Relaxed structures from a DFT study of these cases:
- a C vacancy with N in place of Si beside it near the interface of SiO2 on the polar faces of 4H-SiC
- a C vacancy near the interface of SiO2 on the polar faces of 4H-SiC

They can include metastable forms and reference structures, such as a clean host or a free molecule. Learned potentials proposed many of the starting structures, and made any amorphous part.

A periodic cell (C90H8NO63Si119, net moment 1 μB), relaxed in r2SCAN:
281
Lattice="11.0972 0 0 -0.4268 11.089 0 -0.8096 0.6209 25.9901" pbc="T T T"
C 4.044 4.652 0.502
C 4.918 1.649 0.645
C 3.154 7.644 0.628
C 7.941 1.06 0.74
C 0.953 5.318 0.726
C 6.14 6.882 0.702
C 8.259 9.047 0.708
C 10.832 0.131 0.767
C 1.867 2.399 0.757
C 9.993 3.069 0.786
C 7.014 3.907 0.78
C 9.165 6.085 0.815
C 0.165 8.309 0.803
C 5.286 9.835 0.785
C 2.3 10.58 0.758
Si 3.609 2.915 1.229
Si 2.736 5.871 1.166
Si 5.72 5.148 1.294
Si 4.86 8.105 1.334
Si 1.878 8.838 1.342
Si 7.015 10.34 1.275
Si 1.44 0.68 1.38
Si 6.577 2.193 1.352
Si 0.586 3.595 1.382
Si 8.718 4.335 1.392
Si -0.244 6.604 1.432
Si 7.835 7.34 1.355
Si 9.964 9.519 1.382
Si 4.016 11.061 1.363
Si 9.613 1.384 1.499
C 2.73 5.863 3.121
C 6.573 2.17 3.24
C 3.6 2.916 3.16
C 5.708 5.131 3.195
C 7.855 7.34 3.237
C 4.86 8.094 3.219
C 1.885 8.826 3.231
C 7.014 10.333 3.199
C 4.015 11.056 3.244
C 1.445 0.688 3.263
C 9.578 1.407 3.336
C 0.597 3.625 3.261
C 8.714 4.373 3.266
C -0.242 6.592 3.285
C 9.978 9.542 3.264
Si 5.289 3.406 3.842
Si 2.318 4.146 3.815
Si 4.427 6.363 3.82
Si 1.476 7.092 3.848
Si 6.573 8.594 3.845
Si 6.151 0.449 3.869
Si 3.162 1.197 3.854
Si 0.183 1.914 3.928
Si 8.274 2.651 3.9
Si 10.426 4.864 3.889
Si 7.419 5.615 3.856
Si 9.562 7.824 3.891
Si 3.587 9.327 3.866
Si 0.597 10.045 3.882
Si 8.704 10.771 3.909
C 5.288 3.401 5.746
C 2.317 4.148 5.727
C 7.422 5.619 5.744
C 4.431 6.37 5.72
C 1.472 7.096 5.745
C 6.147 0.441 5.769
C 3.156 1.192 5.759
C 0.166 1.915 5.808
C 8.266 2.65 5.787
C 10.424 4.872 5.762
C 9.565 7.828 5.774
C 6.572 8.594 5.75
C 3.586 9.327 5.764
C 0.598 10.047 5.777
C 8.701 10.776 5.794
Si 1.451 0.685 6.406
Si 9.54 1.413 6.42
Si 6.553 2.16 6.4
Si 3.585 2.915 6.368
Si 0.612 3.651 6.381
Si 8.712 4.385 6.374
Si 5.707 5.139 6.353
Si 2.742 5.868 6.377
Si -0.236 6.598 6.375
Si 7.846 7.348 6.373
Si 4.866 8.09 6.375
Si 1.886 8.818 6.392
Si 9.988 9.55 6.41
Si 6.996 10.308 6.426
Si 4.012 11.051 6.39
C 8.723 4.38 8.234
C 5.699 5.145 8.218
C 7.847 7.355 8.248
C 1.446 0.685 8.295
C 9.523 1.41 8.306
C 6.531 2.163 8.312
C 3.565 2.917 8.269
C 0.616 3.65 8.257
C 2.74 5.866 8.275
C -0.227 6.603 8.251
C 4.871 8.093 8.27
C 1.89 8.817 8.285
C 9.991 9.554 8.294
C 6.996 10.324 8.331
C 4.006 11.044 8.303
Si 6.98 3.913 8.848
Si 9.149 6.13 8.842
Si 4.816 1.693 8.906
Si 1.866 2.418 8.911
Si 10.012 3.129 8.866
Si 4.022 4.636 8.895
Si 1.037 5.366 8.911
Si 6.148 6.852 8.896
Si 3.177 7.587 8.918
Si 0.183 8.319 8.911
Si 8.277 9.068 8.925
Si 5.296 9.808 8.934
Si 2.303 10.541 8.924
Si -0.7 11.285 8.928
Si 7.803 0.977 9.029
C 7.028 4.006 10.617
C 10.052 3.107 10.723
C 9.183 6.143 10.69
C 1.884 2.405 10.809
C 4.053 4.587 10.794
C 1.057 5.351 10.82
C 6.152 6.866 10.791
C 3.198 7.572 10.825
C 0.203 8.316 10.803
C 8.294 9.056 10.817
C 5.309 9.832 10.837
C 2.333 10.55 10.812
C -0.695 11.285 10.817
C 7.798 0.993 11.04
Si 8.717 4.366 11.106
Si 1.453 0.679 11.419
Si 3.584 2.871 11.425
Si 5.802 5.079 11.361
Si 2.774 5.833 11.448
Si -0.247 6.575 11.408
Si 7.882 7.299 11.4
Si 1.908 8.806 11.432
Si 10.011 9.549 11.417
Si 9.579 1.456 11.509
Si 0.598 3.632 11.459
Si 4.899 8.078 11.48
Si 7.025 10.274 11.498
Si 4.037 11.024 11.504
N 6.677 1.713 11.767
C 8.769 4.323 12.831
C 5.846 5.051 13.235
C 1.497 0.667 13.275
C 6.718 2.06 13.263
C 2.808 5.841 13.348
C -0.262 6.526 13.312
C 7.917 7.249 13.303
C 1.896 8.785 13.305
C 10.034 9.547 13.287
C 3.63 2.874 13.382
C 0.591 3.612 13.411
C 4.936 8.032 13.425
C 7.042 10.231 13.373
C 4.043 10.973 13.405
C 9.626 1.438 13.47
Si 5.417 3.345 13.832
Si 7.658 5.411 13.799
Si 8.398 2.856 13.881
Si 10.216 4.782 13.863
Si 4.586 6.254 13.911
Si 1.444 7.054 13.905
Si 9.614 7.799 13.866
Si 0.636 10.035 13.9
Si 6.203 0.383 13.977
Si 3.188 1.132 13.955
Si 0.257 1.865 14.018
Si 2.281 4.174 14.009
Si 6.685 8.491 14
Si 3.573 9.189 14.042
Si 8.751 10.762 13.961
C 8.739 4.393 15.159
H 1.304 7.119 15.355
O 5.572 3.509 15.484
O 4.837 6.068 15.534
O 9.565 7.933 15.498
O 0.708 10.208 15.545
O 6.066 0.424 15.592
O 2.989 1.04 15.589
O 2.047 4.435 15.632
O 7.013 8.532 15.636
O 8.755 10.505 15.593
O 0.467 1.655 15.681
O 3.348 8.924 15.662
Si 1.574 0.539 16.233
H 8.716 4.428 16.245
Si 8.513 8.991 16.157
Si 5.244 4.778 16.448
H 10.417 1.7 17.111
Si 2.473 5.067 17.073
O 2.536 6.684 17.085
Si 3.112 8.205 17.117
Si 6.237 0.734 17.154
O 7.457 1.779 17.32
O 3.938 4.436 17.345
O 6.332 5.142 17.585
O 8.799 8.95 17.722
O 4.895 1.431 17.755
O 4.574 8.172 17.788
O 1.283 11.47 17.831
O 6.11 10.394 17.876
O 10.021 1.471 17.964
O 2.093 9.039 18.066
O 1.566 4.543 18.307
Si 8.623 2.129 18.386
O 8.778 3.748 18.51
Si 5.617 9.047 18.64
O 8.991 6.461 18.687
Si 8.428 7.963 18.942
Si 1.506 10.277 18.938
O 6.815 8.036 19.031
Si 4.57 2.181 19.16
Si 5.91 4.987 19.185
O 3.009 2.568 19.317
O 5.504 3.447 19.433
Si 8.728 5.056 19.467
H 4.856 5.911 19.589
O 0.083 10 19.646
Si 1.904 3.686 19.656
O 8.154 1.448 19.78
O 4.904 9.52 19.998
O 7.239 5.213 20.083
O 0.534 2.998 20.184
O 2.539 10.606 20.164
O 4.988 1.122 20.298
O 9.077 8.555 20.285
O 9.8 4.856 20.653
Si 4.087 10.722 20.678
Si -0.991 9.681 20.813
O 2.438 4.653 20.875
Si 8.67 1.154 21.277
Si -0.508 3.59 21.291
O 9.25 10.968 21.293
O 9.539 2.454 21.726
O 1.044 6.696 21.754
O -0.215 9.035 22.081
O 7.354 0.924 22.215
Si 1.65 5.246 22.172
O 4.533 10.639 22.235
O 0.417 4.208 22.493
Si 0.194 7.64 22.76
Si 5.619 11.525 23.07
O 9.957 6.809 23.203
O 2.528 5.513 23.506
O 5.199 1.576 23.811
O 8.812 4.479 24.101
O 1.14 7.915 24.052
O 4.12 3.717 24.232
O 9.739 2.051 24.323
O 5.07 6.013 24.313
O 3.924 8.206 24.273
O 6.664 8.269 24.284
O 2.362 10.133 24.333
O 8.699 10.391 24.339
O 6.152 10.68 24.328
O -0.017 11.268 24.335
O 2.61 1.604 24.367
Si 9.572 5.894 24.473
Si 3.673 5.191 24.608
Si 4.069 2.217 24.747
Si 5.308 7.535 24.825
Si 2.428 8.579 24.769
Si 7.305 9.69 24.846
Si 1.483 11.342 24.905
Si 9.615 11.647 24.892
Si 8.774 3.142 25.049
O 7.418 2.165 25.331
O -0.112 5.677 25.287
O 8.531 6.783 25.355
H 0.974 3.03 25.652
H 6.236 4.514 25.676
H -0.667 8.887 25.697
H 4.446 10.468 25.682

A periodic cell (C90H8NO63Si119, charge -1), relaxed in r2SCAN:
281
Lattice="11.0972 0 0 -0.4268 11.089 0 -0.8096 0.6209 25.9901" pbc="T T T"
C 4.079 4.641 0.489
C 4.951 1.64 0.634
C 3.191 7.63 0.613
C 10.874 0.115 0.743
C 7.984 1.046 0.716
C 1.908 2.386 0.742
C 0.994 5.307 0.714
C 6.179 6.869 0.682
C 8.298 9.032 0.681
C 2.339 10.564 0.742
C 10.038 3.057 0.766
C 7.056 3.897 0.754
C 9.207 6.075 0.795
C 0.208 8.295 0.788
C 5.325 9.821 0.767
Si 3.646 2.904 1.222
Si 2.776 5.858 1.163
Si 6.619 2.181 1.327
Si 5.76 5.136 1.276
Si 7.876 7.328 1.336
Si 4.899 8.091 1.321
Si 1.919 8.823 1.335
Si 7.056 10.325 1.254
Si 4.054 11.048 1.349
Si 1.483 0.665 1.365
Si 0.63 3.584 1.369
Si 8.762 4.326 1.368
Si -0.201 6.592 1.422
Si 10.006 9.504 1.362
Si 9.659 1.368 1.474
C 3.645 2.904 3.146
C 2.778 5.849 3.117
C 1.497 0.672 3.244
C 6.622 2.159 3.21
C 0.65 3.615 3.245
C 8.766 4.369 3.235
C 5.754 5.121 3.174
C 7.901 7.327 3.217
C 4.903 8.08 3.204
C 1.933 8.811 3.223
C 10.026 9.526 3.243
C 7.061 10.317 3.171
C 4.059 11.042 3.224
C 9.635 1.391 3.303
C -0.192 6.581 3.274
Si 6.197 0.433 3.839
Si 3.212 1.184 3.849
Si 5.334 3.397 3.821
Si 2.371 4.13 3.817
Si 7.465 5.602 3.839
Si 4.476 6.35 3.818
Si 1.525 7.078 3.849
Si 6.617 8.577 3.827
Si 0.242 1.902 3.904
Si 8.336 2.643 3.856
Si 10.478 4.852 3.876
Si 9.608 7.81 3.88
Si 3.634 9.315 3.863
Si 0.645 10.032 3.874
Si 8.753 10.757 3.882
C 6.198 0.425 5.723
C 8.346 2.646 5.718
C 5.341 3.393 5.713
C 2.382 4.127 5.732
C 10.485 4.859 5.749
C 7.472 5.604 5.728
C 4.483 6.354 5.722
C 1.526 7.079 5.746
C 6.616 8.574 5.725
C 3.213 1.179 5.751
C 0.239 1.905 5.772
C 9.611 7.813 5.761
C 3.637 9.317 5.761
C 0.648 10.035 5.767
C 8.751 10.764 5.76
Si 6.632 2.155 6.308
Si 8.77 4.371 6.345
Si 1.509 0.675 6.404
Si 9.616 1.41 6.36
Si 3.657 2.889 6.393
Si 0.677 3.633 6.378
Si 5.759 5.118 6.353
Si 2.797 5.846 6.391
Si -0.187 6.585 6.373
Si 7.889 7.335 6.363
Si 4.913 8.079 6.38
Si 1.936 8.807 6.396
Si 10.033 9.54 6.396
Si 7.039 10.29 6.384
Si 4.07 11.048 6.396
C 6.662 2.158 8.141
C 9.621 1.411 8.221
C 8.785 4.376 8.209
C 5.758 5.115 8.235
C -0.186 6.589 8.248
C 7.88 7.343 8.237
C 1.501 0.675 8.29
C 3.671 2.872 8.306
C 0.689 3.63 8.254
C 2.797 5.837 8.29
C 4.912 8.078 8.278
C 1.933 8.808 8.284
C 10.024 9.545 8.276
C 7.031 10.301 8.271
C 4.069 11.052 8.302
Si 10.076 3.12 8.846
Si 7.056 3.864 8.772
Si 9.181 6.12 8.83
Si 7.911 0.959 8.856
Si 5.045 1.688 8.947
Si 1.949 2.395 8.943
Si 4.073 4.587 8.941
Si 1.082 5.349 8.919
Si 6.182 6.828 8.903
Si 3.21 7.568 8.93
Si 0.211 8.313 8.907
Si 8.3 9.068 8.908
Si 5.322 9.813 8.938
Si 2.353 10.541 8.932
Si -0.655 11.278 8.909
C 7 3.635 10.628
C 10.075 3.113 10.707
C 9.131 6.099 10.678
C 7.737 1.139 10.76
C 1.891 2.385 10.842
C 4.064 4.486 10.848
C 1.063 5.338 10.824
C 6.154 6.78 10.799
C 3.192 7.543 10.831
C 0.164 8.296 10.792
C 8.237 9.102 10.798
C 5.249 9.872 10.838
C 2.272 10.521 10.814
C -0.746 11.293 10.799
N 6.596 2.188 10.926
Si 8.713 4.297 11.124
Si 1.406 0.669 11.427
Si 5.79 4.963 11.432
Si -0.273 6.551 11.401
Si 7.856 7.31 11.397
Si 1.879 8.786 11.434
Si 9.969 9.556 11.405
Si 9.508 1.49 11.467
Si 0.615 3.621 11.475
Si 2.786 5.789 11.475
Si 4.887 8.076 11.479
Si 6.943 10.41 11.453
Si 3.912 11.119 11.547
Si 3.603 2.729 11.58
C 8.704 4.302 12.85
C 1.455 0.673 13.286
C 5.815 5.04 13.323
C -0.297 6.53 13.291
C 7.89 7.273 13.284
C 1.865 8.792 13.306
C 9.995 9.56 13.274
C 6.999 10.306 13.336
C 9.564 1.463 13.434
C 0.566 3.627 13.427
C 2.787 5.843 13.372
C 4.909 8.059 13.406
C 3.587 2.895 13.527
C 4.003 10.995 13.455
Si 7.638 5.431 13.825
C 6.649 2.151 13.884
Si 10.177 4.789 13.859
Si 4.559 6.295 13.937
Si 1.412 7.059 13.89
Si 9.583 7.812 13.852
Si 0.595 10.04 13.9
Si 8.704 10.791 13.939
Si 3.145 1.141 14.013
Si 0.196 1.874 13.996
Si 8.3 2.859 13.97
Si 6.654 8.542 13.951
Si 3.548 9.223 14.048
Si 6.169 0.444 14.085
Si 5.371 3.369 14.105
Si 2.255 4.182 14.071
C 8.771 4.471 15.177
H 1.245 7.121 15.334
O 9.531 7.947 15.489
O 2.911 1.023 15.641
O 4.749 6.265 15.584
O 6.974 8.549 15.588
O 0.637 10.206 15.553
O 8.717 10.512 15.577
O 0.382 1.658 15.665
O 5.329 3.731 15.728
O 2.013 4.49 15.697
O 3.294 8.931 15.665
O 5.535 11.176 15.686
Si 8.461 8.997 16.132
Si 1.478 0.546 16.24
H 8.787 4.577 16.259
Si 5.108 5.047 16.604
H 10.338 1.731 17.061
Si 2.328 5.184 17.135
O 2.308 6.803 17.131
Si 3.04 8.259 17.125
Si 6.169 0.627 17.172
O 7.379 1.695 17.3
O 3.824 4.759 17.55
O 4.833 1.374 17.743
O 6.224 5.387 17.726
O 8.675 8.923 17.712
O 1.581 0.439 17.848
O 4.499 8.145 17.816
O 9.959 1.524 17.929
O 6.061 10.37 18.037
O 2.099 9.161 18.089
Si 8.534 2.121 18.345
O 1.424 4.572 18.337
O 8.637 3.746 18.48
O 8.893 6.451 18.702
Si 5.515 9.01 18.718
Si 8.333 7.955 18.953
Si 1.442 10.356 18.953
Si 4.543 2.18 19.117
O 6.726 8.023 19.14
O 2.987 2.603 19.25
O 5.492 3.444 19.35
Si 5.854 5.02 19.299
Si 8.661 5.033 19.465
Si 1.865 3.686 19.636
O 0.026 10.004 19.638
O 8.127 1.446 19.765
H 4.813 5.862 19.877
O 4.729 9.476 20.044
O 0.537 2.947 20.206
O 7.213 5.171 20.177
O 2.441 10.711 20.206
O 4.948 1.14 20.285
O 9.03 8.552 20.276
O 9.8 4.821 20.589
Si 4.004 10.757 20.689
Si 10.061 9.673 20.803
O 2.42 4.636 20.864
Si 8.646 1.155 21.255
Si -0.522 3.574 21.273
O 9.215 10.962 21.297
O 9.515 2.451 21.72
O 1.061 6.701 21.737
O -0.238 9.028 22.063
O 7.334 0.929 22.198
Si 1.643 5.241 22.156
O 4.486 10.686 22.241
O 0.391 4.221 22.475
Si 0.207 7.644 22.739
Si 5.614 11.524 23.061
O 9.983 6.797 23.186
O 2.529 5.501 23.492
O 5.241 1.58 23.843
O 1.16 7.926 24.027
O 8.85 4.469 24.088
O 4.12 3.707 24.211
O 9.801 2.045 24.305
O 5.086 5.997 24.291
O 3.952 8.189 24.254
O 6.696 8.247 24.262
O 2.405 10.121 24.322
O 8.72 10.391 24.314
O 6.166 10.647 24.291
O 0.019 11.236 24.317
O 2.636 1.589 24.354
Si 9.613 5.884 24.459
Si 3.684 5.183 24.589
Si 4.087 2.214 24.745
Si 5.337 7.519 24.804
Si 2.457 8.566 24.753
Si 7.332 9.676 24.819
Si 1.516 11.323 24.892
Si 9.653 11.633 24.87
Si 8.826 3.129 25.031
O 7.477 2.142 25.306
O -0.069 5.673 25.271
O 8.578 6.781 25.337
H 1.016 3.017 25.637
H 6.276 4.507 25.649
H -0.617 8.87 25.682
H 4.481 10.452 25.665

A periodic cell (C90H8NO63Si119, net moment 1 μB), relaxed in r2SCAN:
281
Lattice="11.0972 0 0 -0.4268 11.089 0 -0.8096 0.6209 25.9901" pbc="T T T"
C 4.061 4.637 0.497
C 4.933 1.637 0.642
C 3.171 7.627 0.619
C 7.962 1.044 0.73
C 0.973 5.303 0.719
C 6.158 6.865 0.693
C 8.277 9.03 0.694
C 10.852 0.115 0.755
C 1.888 2.384 0.752
C 10.015 3.054 0.777
C 7.034 3.892 0.77
C 9.184 6.069 0.806
C 0.185 8.292 0.794
C 5.304 9.819 0.776
C 2.319 10.562 0.751
Si 3.627 2.9 1.227
Si 2.754 5.855 1.163
Si 6.597 2.177 1.342
Si 5.738 5.131 1.286
Si 7.855 7.324 1.343
Si 4.878 8.088 1.324
Si 1.897 8.821 1.336
Si 7.034 10.324 1.264
Si 1.461 0.663 1.372
Si 0.607 3.581 1.375
Si 8.739 4.319 1.383
Si -0.224 6.588 1.426
Si 9.984 9.502 1.369
Si 4.035 11.045 1.356
Si 9.634 1.368 1.488
C 2.752 5.845 3.119
C 6.596 2.153 3.229
C 3.622 2.9 3.158
C 5.73 5.113 3.188
C 7.878 7.321 3.226
C 4.88 8.075 3.209
C 1.908 8.808 3.226
C 7.035 10.314 3.187
C 4.037 11.039 3.237
C 1.471 0.67 3.253
C 9.604 1.391 3.324
C 0.623 3.611 3.253
C 8.738 4.357 3.256
C -0.219 6.575 3.28
C 10.002 9.523 3.252
Si 5.312 3.388 3.838
Si 2.344 4.127 3.816
Si 7.441 5.597 3.846
Si 4.449 6.345 3.815
Si 1.499 7.074 3.845
Si 6.594 8.572 3.83
Si 6.173 0.432 3.858
Si 3.187 1.181 3.853
Si 0.213 1.898 3.913
Si 8.298 2.634 3.887
Si 10.45 4.847 3.882
Si 9.584 7.806 3.883
Si 3.609 9.31 3.861
Si 0.621 10.029 3.875
Si 8.729 10.753 3.892
C 5.316 3.382 5.743
C 2.349 4.127 5.732
C 7.446 5.598 5.737
C 4.454 6.349 5.718
C 1.496 7.076 5.744
C 6.593 8.566 5.73
C 6.172 0.421 5.755
C 3.187 1.176 5.758
C 0.206 1.901 5.787
C 8.294 2.633 5.771
C 10.45 4.853 5.76
C 9.588 7.81 5.767
C 3.611 9.309 5.759
C 0.624 10.032 5.771
C 8.728 10.758 5.773
Si 5.73 5.118 6.348
Si 1.484 0.672 6.402
Si 9.585 1.4 6.38
Si 6.582 2.139 6.391
Si 3.617 2.893 6.39
Si 0.644 3.632 6.378
Si 8.737 4.365 6.361
Si 2.767 5.847 6.379
Si -0.213 6.581 6.37
Si 7.868 7.328 6.363
Si 4.888 8.07 6.369
Si 1.91 8.801 6.388
Si 10.013 9.535 6.398
Si 7.019 10.278 6.389
Si 4.039 11.032 6.395
C 9.586 1.401 8.248
C 8.746 4.362 8.23
C 5.724 5.122 8.224
C -0.209 6.586 8.249
C 7.867 7.333 8.243
C 1.481 0.674 8.293
C 6.568 2.127 8.303
C 3.619 2.887 8.295
C 0.649 3.634 8.258
C 2.766 5.845 8.28
C 4.892 8.07 8.267
C 1.91 8.8 8.279
C 10.013 9.541 8.284
C 7.018 10.281 8.275
C 4.037 11.03 8.296
Si 7.005 3.875 8.808
Si 9.167 6.112 8.835
Si 7.886 0.92 8.912
Si 1.91 2.406 8.93
Si 10.044 3.113 8.851
Si 4.044 4.61 8.914
Si 1.06 5.351 8.912
Si 6.167 6.833 8.893
Si 3.194 7.57 8.917
Si 0.2 8.306 8.904
Si 8.297 9.05 8.908
Si 5.315 9.793 8.917
Si 2.331 10.525 8.92
Si -0.664 11.274 8.912
Si 4.864 1.651 8.988
C 7.044 4.054 10.606
C 10.066 3.107 10.718
C 9.18 6.124 10.692
C 8.028 0.805 10.763
N 4.669 1.593 10.779
C 1.904 2.417 10.838
C 4.054 4.581 10.825
C 1.064 5.35 10.824
C 6.161 6.841 10.797
C 3.199 7.565 10.825
C 0.196 8.302 10.796
C 8.295 9.042 10.806
C 5.302 9.82 10.822
C 2.324 10.516 10.808
C -0.66 11.281 10.808
Si 8.759 4.353 11.136
Si 1.478 0.678 11.417
Si 5.766 5.086 11.424
Si -0.243 6.572 11.405
Si 7.885 7.295 11.401
Si 1.898 8.8 11.424
Si 10.014 9.55 11.406
Si 9.6 1.453 11.483
Si 3.62 2.864 11.475
Si 0.616 3.631 11.465
Si 2.779 5.835 11.459
Si 4.898 8.082 11.468
Si 7.011 10.286 11.461
Si 4.012 11.042 11.451
C 8.734 4.322 12.864
C 1.489 0.682 13.275
C 5.825 5.079 13.308
C -0.275 6.541 13.304
C 7.909 7.271 13.298
C 1.886 8.803 13.3
C 10.024 9.564 13.279
C 7.029 10.282 13.345
C 3.613 2.909 13.442
C 0.582 3.635 13.423
C 2.797 5.862 13.366
C 4.925 8.068 13.409
C 4.035 11.011 13.376
C 9.603 1.46 13.456
C 6.67 2.179 13.819
Si 7.651 5.443 13.83
Si 10.214 4.805 13.869
Si 4.559 6.316 13.942
Si 1.431 7.077 13.9
Si 9.605 7.82 13.862
Si 0.626 10.052 13.898
Si 8.739 10.782 13.949
Si 6.176 0.396 14.022
Si 3.176 1.153 13.966
Si 0.244 1.88 14.006
Si 8.395 2.881 13.972
Si 5.34 3.433 14.039
Si 2.27 4.197 14.045
Si 6.67 8.527 13.975
Si 3.563 9.231 14.031
C 8.776 4.455 15.188
H 1.266 7.146 15.345
O 9.546 7.951 15.496
O 0.68 10.224 15.546
O 2.971 1.034 15.599
O 4.78 6.231 15.58
O 6.991 8.556 15.609
O 8.735 10.517 15.583
O 5.57 11.349 15.637
O 0.445 1.675 15.668
O 5.398 3.691 15.671
O 2.048 4.477 15.672
O 3.331 8.962 15.653
Si 8.485 9.004 16.148
Si 1.544 0.558 16.233
H 8.774 4.515 16.273
Si 5.151 5 16.581
H 10.393 1.746 17.097
Si 2.373 5.165 17.117
O 2.384 6.784 17.097
Si 3.07 8.262 17.113
Si 6.203 0.685 17.17
O 7.426 1.738 17.288
O 3.862 4.686 17.502
O 6.266 5.34 17.696
O 8.726 8.943 17.719
O 1.65 0.438 17.836
O 4.869 1.413 17.754
O 4.53 8.164 17.795
O 9.991 1.514 17.947
O 6.088 10.381 17.946
O 2.101 9.138 18.07
O 1.462 4.577 18.321
Si 8.575 2.132 18.363
O 8.687 3.756 18.491
O 8.929 6.461 18.692
Si 5.557 9.035 18.679
Si 1.469 10.344 18.948
Si 8.373 7.965 18.953
Si 4.556 2.2 19.14
O 6.761 8.039 19.094
O 3 2.613 19.259
Si 5.884 5.029 19.285
O 5.507 3.462 19.379
Si 8.695 5.051 19.471
Si 1.877 3.7 19.64
O 0.048 10.019 19.635
O 8.132 1.446 19.763
H 4.837 5.899 19.811
O 4.798 9.519 20.008
O 0.54 2.967 20.192
O 7.237 5.198 20.16
O 2.479 10.686 20.19
O 4.959 1.153 20.297
O 9.054 8.559 20.279
O 9.817 4.841 20.607
Si 4.036 10.759 20.686
Si 10.083 9.684 20.807
O 2.424 4.655 20.862
Si 8.653 1.158 21.261
Si -0.511 3.581 21.279
O 9.228 10.971 21.291
O 9.52 2.459 21.711
O 1.047 6.7 21.745
O -0.227 9.033 22.067
O 7.339 0.93 22.203
Si 1.645 5.247 22.163
O 4.506 10.67 22.235
O 0.406 4.212 22.482
Si 0.195 7.643 22.75
Si 5.617 11.525 23.067
O 9.965 6.801 23.195
O 2.529 5.508 23.496
O 5.223 1.576 23.833
O 1.145 7.919 24.039
O 8.833 4.465 24.093
O 4.11 3.704 24.22
O 9.768 2.038 24.31
O 5.078 5.994 24.303
O 3.937 8.187 24.263
O 6.679 8.249 24.273
O 2.386 10.119 24.328
O 8.709 10.381 24.326
O 6.161 10.656 24.304
O 0 11.242 24.327
O 2.622 1.587 24.362
Si 9.591 5.882 24.465
Si 3.676 5.181 24.598
Si 4.075 2.209 24.749
Si 5.322 7.516 24.814
Si 2.442 8.564 24.76
Si 7.317 9.674 24.831
Si 1.5 11.323 24.899
Si 9.633 11.631 24.881
Si 8.8 3.127 25.039
O 7.448 2.143 25.321
O -0.091 5.668 25.278
O 8.55 6.768 25.348
H 0.998 3.015 25.646
H 6.256 4.5 25.665
H -0.643 8.867 25.689
H 4.462 10.452 25.673
